Relaxed structures: P4/mmm BaNb7O9(001) on P63mc AlN(10-10)

5 cells of BaNb7O9(001) on 6 of AlN(10-10), with [110] along [1-210]; the film is strained by +4.7% and +0.7% in the plane and −1.4% along its normal. The learned potential PET-MAD placed the film on the substrate, for up to three pairs of terminations. DFT then relaxed up to 6 Å on each side of the interface, with the rest of the substrate held and the rest of the film rigid, and the same atoms of each slab alone.

The strained slab of P4/mmm BaNb7O9(001) alone (5 Ba, 35 Nb and 45 O atoms), relaxed in r2SCAN+rVV10:
85
Lattice="-6.2031 0 0 -3.1016 -14.9154 0 0 0 24" pbc="T T F"
O -7.749 -12.642 6.925
O -4.646 -12.642 6.926
O -7.748 -9.66 6.926
O -4.648 -9.661 6.925
O -4.647 -6.679 6.926
O -1.546 -6.679 6.925
O -4.647 -3.694 6.926
O -1.545 -3.694 6.927
O -4.646 -0.71 6.927
O -1.546 -0.71 6.925
Nb -3.096 -14.131 7.035
Nb -6.197 -11.148 7.037
Nb -3.096 -8.165 7.035
Nb -6.197 -5.183 7.037
Nb -3.096 -2.2 7.036
Nb -7.751 -12.643 8.928
Nb -4.644 -12.643 8.931
Nb -7.747 -9.661 8.93
Nb -4.649 -9.66 8.927
Nb -4.644 -6.679 8.93
Nb -1.548 -6.679 8.928
Nb -4.646 -3.693 8.928
Nb -1.546 -3.694 8.931
Nb -4.646 -0.71 8.93
Nb -1.547 -0.71 8.927
O -6.198 -14.132 9.04
O -3.096 -11.15 9.041
O -6.198 -8.168 9.041
O -3.096 -5.186 9.041
O -6.198 -2.202 9.038
Nb -3.097 -14.133 11.072
O -7.747 -12.643 11.066
O -4.648 -12.642 11.066
Nb -6.198 -11.15 11.074
O -7.75 -9.658 11.066
O -4.645 -9.66 11.066
Nb -3.097 -8.167 11.072
O -4.648 -6.676 11.066
O -1.544 -6.677 11.065
Nb -6.198 -5.184 11.074
O -4.645 -3.694 11.065
O -1.547 -3.693 11.066
Nb -3.096 -2.201 11.072
O -4.647 -0.709 11.066
O -1.545 -0.71 11.065
O -6.199 -14.133 13.106
O -3.098 -11.15 13.106
O -6.199 -8.167 13.106
O -3.098 -5.184 13.106
O -6.199 -2.2 13.106
Nb -7.751 -12.642 13.156
Nb -4.643 -12.643 13.156
Nb -7.745 -9.66 13.156
Nb -4.65 -9.659 13.156
Nb -4.643 -6.677 13.156
Nb -1.548 -6.675 13.156
Nb -4.65 -3.692 13.156
Nb -1.542 -3.694 13.156
Nb -4.643 -0.71 13.156
Nb -1.548 -0.709 13.156
Nb -3.095 -14.129 15.123
Nb -6.197 -11.146 15.123
Nb -3.095 -8.163 15.123
Nb -6.197 -5.18 15.123
Nb -3.095 -2.197 15.123
O -7.751 -12.64 15.245
O -4.645 -12.638 15.244
O -7.746 -9.655 15.244
O -4.65 -9.657 15.245
O -4.645 -6.672 15.244
O -1.548 -6.674 15.245
O -4.65 -3.691 15.245
O -1.543 -3.689 15.244
O -4.645 -0.706 15.244
O -1.548 -0.708 15.245
Ba -6.194 -14.127 16.976
Ba -3.092 -11.144 16.976
Ba -6.194 -8.161 16.976
Ba -3.092 -5.178 16.976
Ba -6.194 -2.195 16.976
O -3.105 -14.138 17.13
O -6.207 -11.155 17.13
O -3.105 -8.171 17.13
O -6.207 -5.189 17.13
O -3.105 -2.205 17.13

The interface (84 Al, 5 Ba, 84 N, 35 Nb and 45 O atoms), relaxed in r2SCAN+rVV10:
253
Lattice="-6.2031 0 0 -3.1016 -14.9154 0 0 0 43.2" pbc="T T F"
N -6.205 -11.828 6.813
N -3.103 -11.828 6.813
N -6.205 -6.856 6.813
N -3.103 -6.856 6.813
N -6.205 -1.884 6.813
N -3.103 -1.884 6.813
Al -6.206 -10.077 7.009
Al -3.104 -10.077 7.009
Al -6.206 -5.106 7.009
Al -3.104 -5.106 7.009
Al -6.206 -0.134 7.009
Al -3.104 -0.134 7.009
N -7.757 -14.311 7.642
N -4.655 -14.311 7.642
Al -7.755 -12.411 7.579
Al -4.653 -12.411 7.579
N -7.757 -9.339 7.642
N -4.655 -9.339 7.642
Al -4.653 -7.439 7.579
Al -1.552 -7.439 7.579
N -4.655 -4.367 7.642
N -1.553 -4.367 7.642
Al -4.653 -2.468 7.579
Al -1.552 -2.468 7.579
N -7.755 -11.851 9.452
N -4.654 -11.851 9.452
Al -7.755 -9.966 9.488
Al -4.654 -9.966 9.488
N -4.654 -6.879 9.452
N -1.552 -6.879 9.452
Al -4.654 -4.994 9.488
Al -1.552 -4.994 9.488
N -4.654 -1.907 9.452
N -1.552 -1.907 9.452
Al -4.654 -0.023 9.488
Al -1.552 -0.023 9.488
N -6.205 -14.329 10.339
N -3.103 -14.329 10.339
Al -6.204 -12.426 10.335
Al -3.103 -12.426 10.335
N -6.205 -9.357 10.339
N -3.103 -9.357 10.339
Al -6.204 -7.454 10.335
Al -3.103 -7.454 10.335
N -6.205 -4.386 10.339
N -3.103 -4.386 10.339
Al -6.204 -2.482 10.335
Al -3.103 -2.482 10.335
N -6.203 -11.849 12.133
N -3.102 -11.849 12.133
Al -6.203 -9.952 12.133
Al -3.102 -9.952 12.133
N -6.203 -6.878 12.133
N -3.102 -6.878 12.133
Al -6.203 -4.98 12.133
Al -3.102 -4.98 12.133
N -6.203 -1.906 12.133
N -3.102 -1.906 12.133
Al -6.203 -0.008 12.133
Al -3.102 -0.008 12.133
N -7.754 -14.335 13.028
N -4.652 -14.335 13.028
Al -7.754 -12.438 13.028
Al -4.652 -12.438 13.028
N -7.754 -9.364 13.028
N -4.652 -9.364 13.028
Al -7.754 -7.466 13.028
Al -4.652 -7.466 13.028
N -4.652 -4.392 13.028
N -1.551 -4.392 13.028
Al -4.652 -2.494 13.028
Al -1.551 -2.494 13.028
N -7.754 -11.849 14.819
N -4.652 -11.849 14.819
Al -7.754 -9.952 14.819
Al -4.652 -9.952 14.819
N -4.652 -6.878 14.819
N -1.551 -6.878 14.819
Al -4.652 -4.98 14.819
Al -1.551 -4.98 14.819
N -4.652 -1.906 14.819
N -1.551 -1.906 14.819
Al -4.652 -0.008 14.819
Al -1.551 -0.008 14.819
N -6.203 -14.335 15.715
N -3.102 -14.335 15.715
Al -6.203 -12.438 15.715
Al -3.102 -12.438 15.715
N -6.203 -9.364 15.715
N -3.102 -9.364 15.715
Al -6.203 -7.466 15.715
Al -3.102 -7.466 15.715
N -6.203 -4.392 15.715
N -3.102 -4.392 15.715
Al -6.203 -2.494 15.715
Al -3.102 -2.494 15.715
N -6.203 -11.849 17.505
N -3.102 -11.849 17.505
Al -6.203 -9.952 17.505
Al -3.102 -9.952 17.505
N -6.203 -6.878 17.505
N -3.102 -6.878 17.505
Al -6.203 -4.98 17.505
Al -3.102 -4.98 17.505
N -6.203 -1.906 17.505
N -3.102 -1.906 17.505
Al -6.203 -0.008 17.505
Al -3.102 -0.008 17.505
N -7.754 -14.335 18.401
N -4.652 -14.335 18.401
Al -7.754 -12.438 18.401
Al -4.652 -12.438 18.401
N -7.754 -9.364 18.401
N -4.652 -9.364 18.401
Al -7.754 -7.466 18.401
Al -4.652 -7.466 18.401
N -4.652 -4.392 18.401
N -1.551 -4.392 18.401
Al -4.652 -2.494 18.401
Al -1.551 -2.494 18.401
N -4.662 -11.856 20.21
N -7.745 -11.823 20.171
Al -4.649 -9.954 20.204
Al -7.757 -9.924 20.199
N -4.654 -6.862 20.181
N -1.562 -6.883 20.234
Al -4.641 -4.967 20.198
Al -1.562 -4.971 20.209
N -4.644 -1.895 20.174
N -1.567 -1.921 20.227
Al -4.639 0.001 20.188
Al -1.556 -0.006 20.204
N -3.089 -14.328 21.032
Al -3.064 -12.444 21.034
Al -6.166 -2.5 21.043
N -6.205 -14.34 21.09
Al -6.244 -12.452 21.077
N -6.199 -9.358 21.082
N -3.105 -9.348 21.091
Al -6.169 -7.469 21.066
Al -3.156 -7.463 21.102
N -6.197 -4.39 21.054
N -3.106 -4.401 21.119
Al -3.156 -2.505 21.104
N -3.062 -11.823 22.823
N -6.157 -1.866 22.84
Al -9.252 -14.887 22.858
N -6.235 -11.837 22.924
Al -6.193 -9.946 22.908
Al -3.104 -9.948 22.927
N -6.151 -6.867 22.897
Al -6.165 -4.956 22.877
Al -6.223 -14.884 22.971
N -3.194 -6.9 22.99
Al -3.125 -4.978 23.007
N -3.164 -1.884 22.98
Al -4.62 -12.595 23.322
Al -7.75 -7.57 23.333
Al -1.53 -2.622 23.28
N -7.765 -14.254 23.721
N -4.6 -14.323 23.653
N -7.74 -9.302 23.738
N -4.671 -4.368 23.749
N -1.51 -4.339 23.688
N -4.648 -9.504 23.78
Al -7.808 -12.403 23.864
Al -4.755 -2.543 23.922
Al -4.764 -7.692 23.959
O -7.985 -11.861 25.603
O -4.981 -2.218 25.72
O -5.019 -7.605 25.766
Ba -5.483 -11.155 26.11
Ba -8.491 -14.395 26.211
Ba -5.453 -5.11 26.153
O -5.477 -14.364 26.305
Ba -2.361 -8.233 26.278
O -2.256 -5.496 26.265
Ba -2.344 -2.233 26.299
O -3.829 -12.734 28.028
O -6.904 -9.752 27.96
O -3.812 -9.753 27.964
O -6.944 -3.758 28.044
Nb -5.374 -14.212 28.148
O -6.893 -12.742 28.085
Nb -8.432 -11.326 28.09
Nb -5.335 -8.166 28.102
O -6.905 -6.777 28.063
O -3.819 -6.742 28.107
Nb -2.268 -5.291 28.127
O -3.794 -3.779 28.056
O -3.822 -0.831 28.101
O -0.718 -0.841 28.071
Nb -5.341 -2.299 28.165
Nb -6.959 -12.693 30.14
Nb -3.771 -12.694 30.122
O -5.362 -11.232 30.134
Nb -6.92 -9.76 30.058
Nb -3.813 -9.757 30.058
O -2.261 -8.277 30.129
Nb -6.893 -6.799 30.125
Nb -3.84 -6.806 30.144
Nb -6.883 -3.769 30.128
Nb -3.854 -3.763 30.138
Nb -3.84 -0.83 30.143
Nb -0.696 -0.829 30.132
O -8.47 -14.225 30.165
O -5.368 -5.281 30.167
O -2.265 -2.302 30.169
Nb -5.364 -14.224 32.176
O -6.92 -12.733 32.212
O -3.814 -12.733 32.212
Nb -8.466 -11.241 32.176
O -6.916 -9.75 32.212
O -3.818 -9.75 32.212
Nb -5.364 -8.258 32.176
O -6.92 -6.767 32.212
O -3.814 -6.767 32.212
Nb -2.263 -5.275 32.176
O -6.916 -3.784 32.212
O -3.818 -3.784 32.212
Nb -5.364 -2.292 32.176
O -3.814 -0.801 32.212
O -0.717 -0.8 32.212
O -8.467 -14.224 34.244
O -5.365 -11.241 34.244
O -2.264 -8.257 34.244
O -5.365 -5.274 34.244
O -2.264 -2.291 34.244
Nb -6.906 -12.737 34.38
Nb -3.82 -12.734 34.381
Nb -6.922 -9.751 34.381
Nb -3.805 -9.754 34.38
Nb -6.906 -6.771 34.38
Nb -3.82 -6.768 34.381
Nb -6.922 -3.784 34.381
Nb -3.805 -3.788 34.38
Nb -3.82 -0.801 34.381
Nb -0.703 -0.805 34.38
Nb -5.36 -14.216 36.27
Nb -8.461 -11.232 36.27
Nb -5.36 -8.249 36.27
Nb -2.258 -5.266 36.27
Nb -5.36 -2.283 36.27
O -6.913 -12.731 36.391
O -3.816 -12.733 36.392
O -6.918 -9.75 36.392
O -3.811 -9.748 36.391
O -6.913 -6.765 36.391
O -3.816 -6.767 36.392
O -6.918 -3.784 36.392
O -3.811 -3.782 36.391
O -3.816 -0.801 36.392
O -0.71 -0.799 36.391

The strained slab of P4/mmm BaNb7O9(001) alone (5 Ba, 35 Nb and 45 O atoms), relaxed in r2SCAN+rVV10:
85
Lattice="-6.2031 0 0 -3.1016 -14.9154 0 0 0 24" pbc="T T F"
O -5.272 -14.238 6.845
O -2.373 -11.253 6.844
O -5.273 -8.267 6.845
O -2.331 -5.288 6.845
O -5.437 -2.302 6.845
Ba -8.543 -14.238 7.02
Ba -5.299 -11.252 7.021
Ba -2.339 -8.266 7.02
Ba -5.326 -5.286 7.023
Ba -2.222 -2.303 7.023
O -6.922 -12.744 8.753
O -3.82 -12.744 8.783
O -6.922 -9.761 8.752
O -3.82 -9.761 8.783
O -6.921 -6.778 8.757
O -3.821 -6.777 8.78
O -6.922 -3.8 8.768
O -3.82 -3.79 8.768
O -3.82 -0.812 8.756
O -0.719 -0.813 8.781
Nb -5.373 -14.235 8.859
Nb -8.47 -11.252 8.858
Nb -5.373 -8.269 8.859
Nb -2.269 -5.286 8.86
Nb -5.37 -2.303 8.86
O -8.471 -14.235 10.89
Nb -6.921 -12.744 10.86
Nb -3.821 -12.744 10.867
O -5.372 -11.252 10.89
Nb -6.923 -9.762 10.86
Nb -3.818 -9.762 10.868
O -2.268 -8.269 10.89
Nb -6.92 -6.778 10.862
Nb -3.821 -6.778 10.866
O -5.371 -5.286 10.89
Nb -6.922 -3.794 10.864
Nb -3.818 -3.796 10.864
O -2.269 -2.303 10.89
Nb -3.821 -0.812 10.861
Nb -0.717 -0.812 10.867
Nb -5.37 -14.234 12.916
Nb -8.471 -11.251 12.916
Nb -5.37 -8.268 12.916
Nb -2.268 -5.285 12.916
Nb -5.37 -2.302 12.916
O -6.925 -12.743 12.951
O -3.82 -12.744 12.951
O -6.921 -9.761 12.951
O -3.824 -9.76 12.951
O -6.925 -6.777 12.951
O -3.82 -6.778 12.951
O -6.921 -3.794 12.951
O -3.824 -3.794 12.951
O -3.82 -0.811 12.951
O -0.722 -0.811 12.951
O -8.472 -14.234 14.984
O -5.37 -11.251 14.984
O -2.269 -8.268 14.984
O -5.37 -5.285 14.984
O -2.269 -2.301 14.984
Nb -6.911 -12.748 15.119
Nb -3.825 -12.744 15.121
Nb -6.927 -9.761 15.121
Nb -3.81 -9.764 15.119
Nb -6.911 -6.781 15.119
Nb -3.825 -6.778 15.121
Nb -6.927 -3.795 15.121
Nb -3.81 -3.798 15.119
Nb -3.825 -0.812 15.121
Nb -0.708 -0.815 15.119
Nb -5.365 -14.226 17.009
Nb -8.467 -11.243 17.009
Nb -5.365 -8.26 17.009
Nb -2.263 -5.277 17.009
Nb -5.365 -2.294 17.009
O -6.918 -12.741 17.13
O -3.821 -12.744 17.131
O -6.923 -9.761 17.131
O -3.816 -9.758 17.13
O -6.918 -6.775 17.13
O -3.821 -6.777 17.131
O -6.923 -3.794 17.131
O -3.816 -3.792 17.13
O -3.821 -0.811 17.131
O -0.715 -0.809 17.13
